Relaxed structures: P41212 SiO2(001) on I23 Bi12SiO20(100)

4 cells of SiO2(001) on 1 of Bi12SiO20(100), with [100] along [001]; the film is strained by +1.6% and +1.6% in the plane and −0.9% along its normal. The learned potential PET-MAD placed the film on the substrate, for up to three pairs of terminations. DFT then relaxed up to 6 Å on each side of the interface, with the rest of the substrate held and the rest of the film rigid, and the same atoms of each slab alone.

The interface (48 Bi, 168 O and 48 Si atoms), relaxed in r2SCAN+rVV10:
264
Lattice="10.0701 0 0 0 10.0701 0 0 0 51.84" pbc="T T F"
O 3.43 5.036 6.583
O 6.629 5.035 6.575
Bi 5.091 3.385 7.024
Bi 4.966 6.693 7.024
Bi 3.247 0.26 7.08
Bi 6.817 9.823 7.075
O 2.206 2.104 7.4
O 7.863 7.978 7.386
O 9.871 3.733 7.524
O 0.202 6.356 7.507
O 4.95 1.27 7.746
O 5.116 8.808 7.737
Bi 8.121 4.931 8.085
Bi 1.935 5.154 8.091
O 6.984 3.032 8.22
O 3.082 7.051 8.218
Bi 0.284 1.905 8.332
Bi 9.781 8.179 8.325
O 7.598 0.174 8.945
O 2.467 9.903 8.948
O 4.301 3.952 9.055
O 5.77 6.122 9.051
Bi 6.812 1.932 10.051
O 1.314 2.554 10.099
Si 5.035 5.039 10.067
O 8.752 7.517 10.09
Bi 3.257 8.147 10.052
O 1.312 7.495 10.346
Bi 3.248 1.754 10.355
O 8.755 2.581 10.351
Bi 6.82 8.319 10.356
O 6.081 4.226 11.019
O 3.986 5.856 11.012
O 2.44 0.165 11.58
O 7.633 9.905 11.581
Bi 9.924 1.759 12.026
Bi 1.828 4.889 11.957
Bi 8.242 5.181 11.957
Bi 0.146 8.312 12.026
O 3.048 3.048 12.185
O 7.022 7.022 12.185
O 5.168 1.341 12.674
O 4.902 8.729 12.674
O 0.133 3.695 12.757
O 9.937 6.376 12.757
O 8.083 1.987 13.246
O 1.987 8.083 13.246
Bi 4.889 3.276 13.405
Bi 5.181 6.794 13.405
Bi 6.863 0.146 13.475
Bi 3.207 9.924 13.475
O 7.511 4.902 13.893
O 2.559 5.168 13.893
O 0.953 0.953 14.28
O 9.117 9.117 14.28
O 3.695 2.476 15.1
Bi 8.312 3.207 15.087
Bi 1.759 6.863 15.087
O 6.376 7.594 15.1
Si 0 0 15.233
O 6.376 2.476 15.366
Bi 1.759 3.207 15.379
Bi 8.311 6.863 15.379
O 3.695 7.594 15.366
O 9.117 0.953 16.186
O 0.953 9.117 16.186
O 2.559 4.902 16.574
O 7.511 5.168 16.574
Bi 3.207 0.146 16.992
Bi 6.863 9.924 16.992
Bi 5.181 3.276 17.061
Bi 4.889 6.794 17.061
O 1.987 1.987 17.22
O 8.083 8.083 17.22
O 9.937 3.695 17.709
O 0.133 6.376 17.709
O 4.902 1.341 17.792
O 5.168 8.729 17.792
O 7.022 3.048 18.281
O 3.048 7.022 18.281
Bi 0.146 1.759 18.44
Bi 9.924 8.311 18.44
Bi 8.242 4.889 18.509
Bi 1.828 5.181 18.509
O 7.594 0.133 18.928
O 2.476 9.937 18.928
O 4.082 4.082 19.315
O 5.988 5.988 19.315
Bi 6.794 1.828 20.122
O 1.341 2.559 20.135
O 8.729 7.511 20.135
Bi 3.276 8.242 20.122
Si 5.035 5.035 20.268
Bi 3.276 1.828 20.414
O 8.729 2.559 20.401
O 1.341 7.511 20.401
Bi 6.794 8.242 20.414
O 6.043 4.116 21.204
O 4.071 5.978 21.215
O 7.551 9.888 21.632
O 2.444 0.129 21.658
Bi 8.213 5.208 21.911
Bi 9.92 1.859 22.04
O 3.029 3.103 22.146
Bi 1.898 4.876 22.075
Bi 0.22 8.386 22.131
O 6.889 6.928 22.172
O 5.045 1.345 22.7
O 4.847 8.696 22.72
O 0.062 3.782 22.78
O 9.652 6.574 22.994
O 8.003 2.05 23.079
Bi 5.157 6.767 23.449
Bi 6.832 0.214 23.59
Bi 4.835 3.25 23.644
O 1.933 8.044 23.564
Bi 3.328 10.001 23.554
O 7.555 4.994 23.917
O 2.594 5.233 23.982
O 9.021 9.393 24.184
O 3.408 2.206 24.785
O 6.435 7.67 24.931
O 0.886 0.927 25.028
Bi 8.226 3.176 24.953
O 6.315 2.493 25.147
Bi 8.298 6.862 25.067
Bi 1.6 6.699 25.2
Si 9.846 9.864 25.506
Bi 2.199 1.92 26.346
O 3.455 6.705 26.284
O 0.344 8.59 26.269
O 8.771 0.738 26.434
O 8.086 5.057 26.496
O 3.139 0.053 26.648
Si 8.825 1.342 27.941
Si 8.585 4.622 27.948
Si 3.688 6.642 27.876
O 8.632 2.966 27.972
Si 3.688 9.745 28.11
O 0.007 5.212 28.227
O 5.172 0.313 28.293
O 5.1 5.912 28.268
O 0.265 1.01 28.453
O 3.69 8.164 28.467
O 2.524 5.757 28.631
O 7.736 0.639 28.888
O 7.614 5.28 29.059
O 2.736 0.472 29.185
Si 1.153 5.332 29.368
Si 6.271 0.292 29.471
Si 6.052 5.38 29.467
Si 1.192 0.41 29.644
O 5.678 3.871 29.908
O 0.814 8.957 29.968
O 1.211 3.854 30.053
O 6.262 8.875 30.089
O 0.807 6.395 30.534
O 5.919 1.347 30.639
O 5.908 6.36 30.744
O 0.968 1.353 30.927
Si 0.628 7.876 31.148
Si 5.644 2.847 31.151
Si 5.741 7.883 31.25
Si 0.72 2.91 31.281
O 4.125 2.942 31.692
O 9.23 3.098 31.66
O 9.185 8.028 31.683
O 4.201 8.12 31.677
O 6.704 3.182 32.339
O 1.675 8.141 32.361
O 6.669 8.149 32.541
O 1.613 3.238 32.572
Si 3.18 3.357 32.912
Si 8.215 3.357 32.912
Si 3.18 8.392 32.912
Si 8.215 8.392 32.912
O 3.388 4.891 33.369
O 8.423 4.891 33.369
O 3.388 9.926 33.369
O 8.423 9.926 33.369
O 3.502 2.374 34.152
O 8.537 2.374 34.152
O 3.502 7.409 34.152
O 8.537 7.409 34.152
Si 3.708 0.839 34.609
Si 8.743 0.839 34.609
Si 3.708 5.874 34.609
Si 8.743 5.874 34.609
O 0.207 0.635 35.066
O 5.242 0.635 35.066
O 0.207 5.67 35.066
O 5.242 5.67 35.066
O 2.725 0.513 35.849
O 7.76 0.513 35.849
O 2.725 5.548 35.849
O 7.76 5.548 35.849
Si 1.19 0.314 36.307
Si 6.225 0.314 36.307
Si 1.19 5.349 36.307
Si 6.225 5.349 36.307
O 0.979 3.815 36.764
O 6.014 3.815 36.764
O 0.979 8.85 36.764
O 6.014 8.85 36.764
O 0.867 1.297 37.547
O 5.902 1.297 37.547
O 0.867 6.332 37.547
O 5.902 6.332 37.547
Si 0.662 2.832 38.005
Si 5.697 2.832 38.005
Si 0.662 7.867 38.005
Si 5.697 7.867 38.005
O 4.163 3.034 38.464
O 9.198 3.034 38.464
O 4.163 8.069 38.464
O 9.198 8.069 38.464
O 1.645 3.159 39.244
O 6.681 3.159 39.244
O 1.645 8.194 39.244
O 6.681 8.194 39.244
Si 3.18 3.357 39.704
Si 8.215 3.357 39.704
Si 3.18 8.392 39.704
Si 8.215 8.392 39.704
O 3.388 4.891 40.161
O 8.423 4.891 40.161
O 3.388 9.926 40.161
O 8.423 9.926 40.161
O 3.505 2.377 40.949
O 8.54 2.377 40.949
O 3.505 7.412 40.949
O 8.54 7.412 40.949
Si 3.695 0.838 41.403
Si 8.73 0.838 41.403
Si 3.695 5.873 41.403
Si 8.73 5.873 41.403
O 0.191 0.626 41.871
O 5.226 0.626 41.871
O 0.191 5.662 41.871
O 5.226 5.662 41.871
O 2.709 0.539 42.644
O 7.744 0.539 42.644
O 2.709 5.574 42.644
O 7.744 5.574 42.644
Si 1.184 0.347 43.119
Si 6.219 0.347 43.119
Si 1.184 5.382 43.119
Si 6.219 5.382 43.119
O 1.02 3.851 43.614
O 6.055 3.851 43.614
O 1.02 8.886 43.614
O 6.055 8.886 43.614
O 0.806 1.374 44.312
O 5.841 1.374 44.312
O 0.806 6.409 44.312
O 5.841 6.409 44.312
Si 0.159 2.829 44.501
Si 5.194 2.829 44.501
Si 0.159 7.864 44.501
Si 5.194 7.864 44.501
O 3.924 3.156 45.252
O 8.959 3.156 45.252
O 3.924 8.191 45.252
O 8.959 8.191 45.252

The strained slab of P41212 SiO2(001) alone (88 O and 44 Si atoms), relaxed in r2SCAN+rVV10:
132
Lattice="10.0701 0 0 0 10.0701 0 0 0 33.6" pbc="T T F"
O 0.32 1.062 8.233
O 5.359 6.068 8.228
Si 1.509 1.061 9.402
Si 9.207 1.066 9.407
Si 4.175 6.091 9.402
Si 6.547 6.101 9.398
O 7.447 7.434 9.45
O 2.42 2.385 9.479
O 8.332 2.412 9.481
O 3.13 4.871 9.469
O 7.601 4.888 9.479
O 3.298 7.438 9.454
O 2.554 9.909 9.456
O 8.159 9.916 9.453
Si 7.785 3.593 10.437
Si 2.651 3.665 10.44
Si 2.761 8.62 10.417
Si 7.697 8.703 10.422
O 0.323 0.979 10.566
O 5.36 6.035 10.563
O 6.333 3.322 11.064
O 1.326 8.339 11.074
O 1.26 3.92 11.209
O 6.322 8.954 11.22
O 8.831 8.512 11.539
O 3.77 3.486 11.576
O 3.795 8.823 11.635
O 8.804 3.786 11.671
Si 5.229 3.346 12.235
Si 0.206 8.378 12.228
Si 0.178 3.484 12.338
Si 5.225 8.518 12.33
O 5.279 1.869 12.857
O 0.286 1.993 12.919
O 0.239 6.903 12.858
O 5.321 7.028 12.919
O 5.449 4.454 13.403
O 0.414 9.49 13.396
O 0.373 4.408 13.636
O 5.401 9.445 13.63
Si 0.596 0.891 14.066
Si 5.631 0.891 14.066
Si 0.596 5.926 14.066
Si 5.631 5.926 14.066
O 2.131 1.099 14.523
O 7.166 1.099 14.523
O 2.131 6.134 14.523
O 7.166 6.134 14.523
O 4.648 1.213 15.306
O 9.683 1.213 15.306
O 4.648 6.248 15.306
O 9.683 6.248 15.306
Si 3.113 1.419 15.763
Si 8.148 1.419 15.763
Si 3.113 6.454 15.763
Si 8.148 6.454 15.763
O 2.91 2.953 16.22
O 7.945 2.953 16.22
O 2.91 7.988 16.22
O 7.945 7.988 16.22
O 2.788 0.436 17.002
O 7.823 0.436 17.002
O 2.788 5.471 17.002
O 7.823 5.471 17.002
Si 2.588 3.936 17.461
Si 7.624 3.936 17.461
Si 2.588 8.971 17.461
Si 7.624 8.971 17.461
O 1.055 3.725 17.918
O 6.09 3.725 17.918
O 1.055 8.76 17.918
O 6.09 8.76 17.918
O 3.571 3.614 18.701
O 8.606 3.614 18.701
O 3.571 8.649 18.701
O 8.606 8.649 18.701
Si 0.071 3.408 19.159
Si 5.106 3.408 19.159
Si 0.071 8.443 19.159
Si 5.106 8.443 19.159
O 0.273 1.874 19.618
O 5.308 1.874 19.618
O 0.273 6.909 19.618
O 5.308 6.909 19.618
O 0.398 4.391 20.398
O 5.433 4.391 20.398
O 0.398 9.427 20.398
O 5.433 9.427 20.398
Si 0.596 0.891 20.858
Si 5.631 0.891 20.858
Si 0.596 5.926 20.858
Si 5.631 5.926 20.858
O 2.131 1.099 21.315
O 7.166 1.099 21.315
O 2.131 6.134 21.315
O 7.166 6.134 21.315
O 4.652 1.216 22.102
O 9.687 1.216 22.102
O 4.652 6.251 22.102
O 9.687 6.251 22.102
Si 3.112 1.406 22.556
Si 8.147 1.406 22.556
Si 3.112 6.441 22.556
Si 8.147 6.441 22.556
O 2.901 2.937 23.025
O 7.936 2.937 23.025
O 2.901 7.972 23.025
O 7.936 7.972 23.025
O 2.813 0.42 23.798
O 7.848 0.42 23.798
O 2.813 5.455 23.798
O 7.848 5.455 23.798
Si 2.622 3.93 24.273
Si 7.657 3.93 24.273
Si 2.622 8.965 24.273
Si 7.657 8.965 24.273
O 1.091 3.766 24.767
O 6.126 3.766 24.767
O 1.091 8.801 24.767
O 6.126 8.801 24.767
O 3.648 3.552 25.465
O 8.683 3.552 25.465
O 3.648 8.587 25.465
O 8.683 8.587 25.465
Si 0.068 2.905 25.654
Si 5.103 2.905 25.654
Si 0.068 7.94 25.654
Si 5.103 7.94 25.654
O 0.396 1.635 26.406
O 5.431 1.635 26.406
O 0.396 6.67 26.406
O 5.431 6.67 26.406

The interface (48 Bi, 168 O and 48 Si atoms), relaxed in r2SCAN+rVV10:
264
Lattice="10.0701 0 0 0 10.0701 0 0 0 51.84" pbc="T T F"
O 1.05 0.925 6.614
O 9.021 9.145 6.619
Bi 1.942 2.804 7.317
Bi 8.13 7.266 7.322
O 3.871 2.192 7.39
O 6.205 7.884 7.393
Si 0.003 10.068 7.434
Bi 8.55 3.182 7.707
Bi 1.527 6.895 7.709
O 6.724 2.287 7.882
O 3.35 7.792 7.882
O 9.204 1.03 8.404
O 0.873 9.037 8.409
O 2.469 4.995 8.525
O 7.609 5.076 8.527
Bi 3.289 0.095 9.034
Bi 5.146 3.193 8.971
Bi 4.928 6.878 8.969
Bi 6.779 9.98 9.032
O 1.922 2.064 9.324
O 8.147 8.005 9.328
O 9.557 3.497 9.639
O 0.516 6.58 9.642
O 4.959 1.317 9.909
O 5.113 8.755 9.908
Bi 0.151 1.693 10.576
O 6.861 3.217 10.559
Bi 8.045 4.952 10.599
Bi 2.028 5.126 10.596
O 3.216 6.858 10.553
Bi 9.917 8.382 10.575
O 7.594 0.161 10.992
O 2.476 9.911 10.993
O 4.025 4.117 11.431
O 6.045 5.954 11.434
Bi 6.794 1.828 12.225
O 1.341 2.559 12.238
O 8.729 7.511 12.238
Bi 3.276 8.242 12.225
Si 5.035 5.035 12.371
Bi 3.276 1.828 12.517
O 8.729 2.559 12.504
O 1.341 7.511 12.504
Bi 6.794 8.242 12.517
O 5.988 4.082 13.324
O 4.082 5.988 13.324
O 2.476 0.133 13.711
O 7.594 9.937 13.711
Bi 1.828 4.889 14.129
Bi 8.242 5.181 14.129
Bi 9.924 1.759 14.199
Bi 0.146 8.312 14.199
O 3.048 3.048 14.358
O 7.022 7.022 14.358
O 5.168 1.341 14.847
O 4.902 8.729 14.847
O 0.133 3.695 14.93
O 9.937 6.376 14.93
O 8.083 1.987 15.419
O 1.987 8.083 15.419
Bi 6.863 0.146 15.647
Bi 4.889 3.276 15.578
Bi 5.181 6.794 15.578
Bi 3.207 9.924 15.647
O 7.511 4.902 16.065
O 2.559 5.168 16.065
O 0.953 0.953 16.453
O 9.117 9.117 16.453
O 3.695 2.476 17.273
Bi 8.312 3.207 17.26
Bi 1.759 6.863 17.26
O 6.376 7.594 17.273
Si 0 0 17.406
O 6.376 2.476 17.539
O 3.695 7.594 17.539
Bi 1.759 3.207 17.552
Bi 8.311 6.863 17.552
O 9.117 0.953 18.359
O 0.953 9.117 18.359
O 2.559 4.902 18.746
O 7.511 5.168 18.746
Bi 3.207 0.146 19.165
Bi 5.181 3.276 19.234
Bi 4.889 6.794 19.234
Bi 6.863 9.924 19.165
O 1.987 1.987 19.393
O 8.083 8.083 19.393
O 9.937 3.695 19.882
O 0.133 6.376 19.882
O 4.902 1.341 19.965
O 5.168 8.729 19.965
O 7.022 3.048 20.454
O 3.048 7.022 20.454
Bi 0.146 1.759 20.613
Bi 9.924 8.311 20.613
Bi 8.242 4.889 20.682
Bi 1.828 5.181 20.682
O 7.544 0.159 21.125
O 2.527 9.962 21.123
O 5.981 5.915 21.304
O 4.121 3.932 21.402
Bi 6.781 1.905 22.317
Si 5.086 4.932 22.291
O 8.74 7.656 22.293
Bi 3.275 8.186 22.288
O 1.261 7.59 22.375
O 1.347 2.354 22.492
Bi 3.328 1.662 22.654
Bi 6.777 8.168 22.662
O 8.75 2.475 22.78
O 6.113 4.084 23.233
O 4.097 5.934 23.153
O 7.436 9.87 23.916
O 2.582 10.041 23.875
O 9.918 5.871 24.006
Bi 0.085 7.917 24.112
Bi 0.057 1.715 24.246
O 3.316 3.05 24.413
Bi 1.927 5.007 24.483
O 7.198 6.863 24.459
O 2.093 7.408 24.906
O 5.021 8.329 24.858
O 0.261 3.554 25.114
Bi 8.384 4.901 25.069
Bi 5.267 6.202 25.344
O 5.102 0.932 25.605
Bi 3.197 9.086 25.716
Bi 6.75 9.671 25.846
O 8.43 1.137 26.328
Bi 4.091 2.647 26.259
O 2.264 1.484 26.459
O 2.391 5.113 26.57
O 9.176 6.022 26.716
O 6.656 5.644 26.978
O 4.189 7.014 27.135
Si 2.94 6.164 27.692
Si 7.948 6.206 27.763
Si 8.705 1.382 27.899
Si 1.829 1.311 28.01
O 0.236 1.359 28.245
O 7.874 7.771 28.247
O 8.058 2.807 28.346
O 2.027 7.361 28.369
O 2.511 9.983 28.496
O 2.652 2.509 28.737
O 7.957 0.23 28.791
O 3.196 5.137 28.947
O 8.084 5.336 29.138
Si 2.316 8.614 29.358
Si 7.618 8.846 29.429
Si 7.692 3.832 29.552
Si 2.599 3.836 29.67
O 6.072 8.783 29.901
O 6.117 3.696 29.951
O 1.053 3.954 30.127
O 0.936 8.875 30.125
O 3.549 8.454 30.403
O 8.503 8.579 30.755
O 8.584 3.473 30.852
O 3.581 3.568 30.913
Si 5.03 8.411 31.088
Si 5.154 3.392 31.224
Si 0.061 3.406 31.287
Si 10.014 8.422 31.289
O 0.339 1.852 31.649
O 5.36 1.865 31.67
O 0.212 6.878 31.678
O 5.258 6.913 31.676
O 5.239 9.454 32.328
O 5.472 4.371 32.461
O 0.236 9.398 32.541
O 0.318 4.347 32.567
Si 0.547 0.87 32.916
Si 5.582 0.87 32.916
Si 0.547 5.905 32.916
Si 5.582 5.905 32.916
O 2.081 1.077 33.373
O 7.116 1.077 33.373
O 2.081 6.112 33.373
O 7.116 6.112 33.373
O 4.598 1.191 34.156
O 9.633 1.191 34.156
O 4.598 6.226 34.156
O 9.633 6.226 34.156
Si 3.064 1.397 34.612
Si 8.099 1.397 34.612
Si 3.064 6.432 34.612
Si 8.099 6.432 34.612
O 2.86 2.932 35.07
O 7.895 2.932 35.07
O 2.86 7.967 35.07
O 7.895 7.967 35.07
O 2.738 0.414 35.852
O 7.773 0.414 35.852
O 2.738 5.449 35.852
O 7.773 5.449 35.852
Si 2.539 3.914 36.311
Si 7.574 3.914 36.311
Si 2.539 8.949 36.311
Si 7.574 8.949 36.311
O 1.005 3.704 36.768
O 6.04 3.704 36.768
O 1.005 8.739 36.768
O 6.04 8.739 36.768
O 3.522 3.592 37.551
O 8.557 3.592 37.551
O 3.522 8.627 37.551
O 8.557 8.627 37.551
Si 0.022 3.387 38.009
Si 5.057 3.387 38.009
Si 0.022 8.422 38.009
Si 5.057 8.422 38.009
O 0.223 1.853 38.468
O 5.258 1.853 38.468
O 0.223 6.888 38.468
O 5.258 6.888 38.468
O 0.349 4.37 39.248
O 5.384 4.37 39.248
O 0.349 9.405 39.248
O 5.384 9.405 39.248
Si 0.547 0.87 39.708
Si 5.582 0.87 39.708
Si 0.547 5.905 39.708
Si 5.582 5.905 39.708
O 2.081 1.077 40.165
O 7.116 1.077 40.165
O 2.081 6.112 40.165
O 7.116 6.112 40.165
O 4.602 1.195 40.952
O 9.637 1.195 40.952
O 4.602 6.23 40.952
O 9.637 6.23 40.952
Si 3.062 1.384 41.406
Si 8.098 1.384 41.406
Si 3.062 6.419 41.406
Si 8.098 6.419 41.406
O 2.851 2.916 41.874
O 7.886 2.916 41.874
O 2.851 7.951 41.874
O 7.886 7.951 41.874
O 2.764 0.398 42.648
O 7.799 0.398 42.648
O 2.764 5.433 42.648
O 7.799 5.433 42.648
Si 2.572 3.908 43.123
Si 7.607 3.908 43.123
Si 2.572 8.943 43.123
Si 7.607 8.943 43.123
O 1.041 3.744 43.617
O 6.076 3.744 43.617
O 1.041 8.779 43.617
O 6.076 8.779 43.617
O 3.599 3.53 44.315
O 8.634 3.53 44.315
O 3.599 8.565 44.315
O 8.634 8.565 44.315
Si 0.018 2.883 44.504
Si 5.053 2.883 44.504
Si 0.018 7.918 44.504
Si 5.053 7.918 44.504
O 0.346 1.613 45.256
O 5.381 1.613 45.256
O 0.346 6.648 45.256
O 5.381 6.648 45.256

The interface (48 Bi, 168 O and 48 Si atoms), relaxed in r2SCAN+rVV10:
264
Lattice="10.0701 0 0 0 10.0701 0 0 0 53.76" pbc="T T F"
O 3.43 5.036 7.403
O 6.629 5.035 7.396
Bi 5.091 3.385 7.844
Bi 4.966 6.693 7.844
Bi 3.247 0.26 7.9
Bi 6.817 9.823 7.895
O 2.206 2.104 8.221
O 7.863 7.978 8.206
O 9.871 3.733 8.344
O 0.202 6.356 8.328
O 4.95 1.27 8.567
O 5.116 8.808 8.558
Bi 8.121 4.931 8.906
Bi 1.935 5.154 8.911
O 6.984 3.032 9.04
O 3.082 7.051 9.038
Bi 9.781 8.179 9.146
Bi 0.284 1.905 9.153
O 7.598 0.174 9.766
O 2.467 9.903 9.769
O 4.301 3.952 9.875
O 5.77 6.122 9.871
Bi 6.812 1.932 10.872
O 1.314 2.554 10.919
Si 5.035 5.039 10.887
O 8.752 7.517 10.911
Bi 3.257 8.147 10.872
Bi 3.248 1.754 11.176
O 8.755 2.581 11.171
O 1.312 7.495 11.166
Bi 6.82 8.319 11.177
O 6.081 4.226 11.84
O 3.986 5.856 11.832
O 2.44 0.165 12.401
O 7.633 9.905 12.402
Bi 9.924 1.759 12.846
Bi 1.828 4.889 12.777
Bi 8.242 5.181 12.777
Bi 0.146 8.312 12.846
O 3.048 3.048 13.006
O 7.022 7.022 13.006
O 5.168 1.341 13.495
O 4.902 8.729 13.495
O 0.133 3.695 13.578
O 9.937 6.376 13.578
O 8.083 1.987 14.066
O 1.987 8.083 14.066
Bi 4.889 3.276 14.226
Bi 5.181 6.794 14.226
Bi 6.863 0.146 14.295
Bi 3.207 9.924 14.295
O 7.511 4.902 14.713
O 2.559 5.168 14.713
O 0.953 0.953 15.101
O 9.117 9.117 15.101
O 3.695 2.476 15.921
Bi 8.312 3.207 15.908
Bi 1.759 6.863 15.908
O 6.376 7.594 15.921
Si 0 0 16.054
O 6.376 2.476 16.187
Bi 1.759 3.207 16.199
Bi 8.311 6.863 16.199
O 3.695 7.594 16.187
O 9.117 0.953 17.006
O 0.953 9.117 17.006
O 2.559 4.902 17.394
O 7.511 5.168 17.394
Bi 3.207 0.146 17.812
Bi 6.863 9.924 17.812
Bi 5.181 3.276 17.881
Bi 4.889 6.794 17.881
O 1.987 1.987 18.041
O 8.083 8.083 18.041
O 9.937 3.695 18.529
O 0.133 6.376 18.529
O 4.902 1.341 18.613
O 5.168 8.729 18.613
O 7.022 3.048 19.102
O 3.048 7.022 19.102
Bi 0.146 1.759 19.261
Bi 8.242 4.889 19.33
Bi 1.828 5.181 19.33
Bi 9.924 8.311 19.261
O 7.594 0.133 19.748
O 2.476 9.937 19.748
O 4.082 4.082 20.136
O 5.988 5.988 20.136
Bi 6.794 1.828 20.943
Bi 3.276 8.242 20.943
O 1.341 2.559 20.956
O 8.729 7.511 20.956
Si 5.035 5.035 21.089
Bi 3.276 1.828 21.234
O 8.729 2.559 21.222
O 1.341 7.511 21.222
Bi 6.794 8.242 21.234
O 6.065 4.139 22.022
O 4.008 5.94 22.021
O 2.493 0.177 22.46
O 7.549 9.973 22.482
Bi 1.989 4.922 22.773
Bi 8.114 5.212 22.751
O 3.168 3.187 22.908
O 6.917 6.912 22.926
Bi 0.237 8.361 22.912
Bi 9.835 1.804 22.951
O 5.017 8.795 23.63
O 5.051 1.328 23.68
O 9.688 6.524 23.759
O 2.153 7.926 23.831
O 0.47 3.542 23.938
O 8.031 2.189 24.067
Bi 6.769 0.222 24.43
Bi 3.29 9.855 24.396
Bi 4.764 3.238 24.569
Bi 5.223 6.886 24.561
O 7.624 5.001 24.812
O 2.528 5.159 24.797
O 9.857 9.028 25.243
O 6.798 7.85 25.605
O 3.168 2.335 25.656
Bi 8.531 6.802 25.856
Bi 1.935 6.992 25.865
Bi 8.03 3.193 26.036
Bi 1.489 3.42 26.014
O 3.815 7.805 26.001
O 6.177 2.382 26.083
O 0.166 1.447 26.177
Si 0.041 9.96 26.533
O 1.499 9.415 27.211
O 2.38 5.341 27.441
O 7.61 5.394 27.397
O 8.775 9.657 27.492
Si 2.295 9.174 28.644
Si 7.902 9.2 28.797
Si 2.706 5.946 28.885
Si 7.876 5.925 28.886
O 2.371 7.564 28.864
O 7.908 7.571 28.858
O 3.777 9.8 28.881
O 6.393 9.798 28.921
O 4.259 5.674 29.262
O 9.347 5.392 29.353
O 1.331 10.005 29.645
O 6.792 5.348 29.922
Si 5.069 9.819 29.888
O 1.808 5.225 30.034
O 8.69 9.863 30.04
Si 5.267 5.107 30.388
Si 0.303 4.882 30.492
Si 0.105 9.739 30.645
O 5.03 3.553 30.733
O 0.155 3.287 30.773
O 5.116 8.448 30.765
O 5.011 0.99 30.958
O 0.309 8.188 31.042
O 5.05 5.951 31.742
O 0.176 0.784 31.799
Si 4.834 2.375 31.829
O 10.069 5.673 31.874
Si 9.922 2.348 32.071
Si 4.826 7.512 32.05
Si 9.896 7.231 32.239
O 3.26 7.67 32.439
O 3.344 2.476 32.492
O 8.395 2.557 32.51
O 8.331 7.525 32.498
O 5.902 2.557 33.062
O 0.797 2.761 33.301
O 5.813 7.849 33.28
O 0.755 7.635 33.482
Si 2.334 2.867 33.727
Si 7.369 2.867 33.727
Si 2.334 7.902 33.727
Si 7.369 7.902 33.727
O 2.542 4.401 34.185
O 7.577 4.401 34.185
O 2.542 9.436 34.185
O 7.577 9.436 34.185
O 2.656 1.884 34.968
O 7.691 1.884 34.968
O 2.656 6.919 34.968
O 7.691 6.919 34.968
Si 2.862 0.349 35.424
Si 7.897 0.349 35.424
Si 2.862 5.384 35.424
Si 7.897 5.384 35.424
O 4.396 0.145 35.882
O 9.431 0.145 35.882
O 4.396 5.181 35.882
O 9.431 5.181 35.882
O 1.879 0.024 36.664
O 6.914 0.024 36.664
O 1.879 5.059 36.664
O 6.914 5.059 36.664
Si 0.343 4.859 37.123
Si 5.378 4.859 37.123
Si 0.343 9.894 37.123
Si 5.378 9.894 37.123
O 0.133 3.325 37.58
O 5.168 3.325 37.58
O 0.133 8.361 37.58
O 5.168 8.361 37.58
O 0.021 0.807 38.363
O 5.056 0.807 38.363
O 0.021 5.842 38.363
O 5.056 5.842 38.363
Si 4.851 2.342 38.82
Si 9.886 2.342 38.82
Si 4.851 7.377 38.82
Si 9.886 7.377 38.82
O 3.317 2.544 39.279
O 8.352 2.544 39.279
O 3.317 7.579 39.279
O 8.352 7.579 39.279
O 0.799 2.669 40.059
O 5.834 2.669 40.059
O 0.799 7.704 40.059
O 5.834 7.704 40.059
Si 2.334 2.867 40.519
Si 7.369 2.867 40.519
Si 2.334 7.902 40.519
Si 7.369 7.902 40.519
O 2.542 4.401 40.977
O 7.577 4.401 40.977
O 2.542 9.436 40.977
O 7.577 9.436 40.977
O 2.63 1.883 41.767
O 7.665 1.883 41.767
O 2.63 6.918 41.767
O 7.665 6.918 41.767
Si 2.832 0.346 42.225
Si 7.867 0.346 42.225
Si 2.832 5.381 42.225
Si 7.867 5.381 42.225
O 4.349 0.157 42.728
O 9.384 0.157 42.728
O 4.349 5.191 42.728
O 9.384 5.191 42.728
O 1.831 0.007 43.443
O 6.867 0.007 43.443
O 1.831 5.042 43.443
O 6.867 5.042 43.443
Si 0.308 4.899 43.959
Si 5.343 4.899 43.959
Si 0.308 9.934 43.959
Si 5.343 9.934 43.959
O 0.029 3.396 44.487
O 5.064 3.396 44.487
O 0.029 8.431 44.487
O 5.064 8.431 44.487
O 0.102 0.925 45.163
O 5.137 0.925 45.163
O 0.102 5.96 45.163
O 5.137 5.96 45.163
Si 0.77 2.352 45.468
Si 5.805 2.352 45.468
Si 0.77 7.387 45.468
Si 5.805 7.387 45.468
O 1.951 2.667 46.352
O 6.986 2.667 46.352
O 1.951 7.702 46.352
O 6.986 7.702 46.352
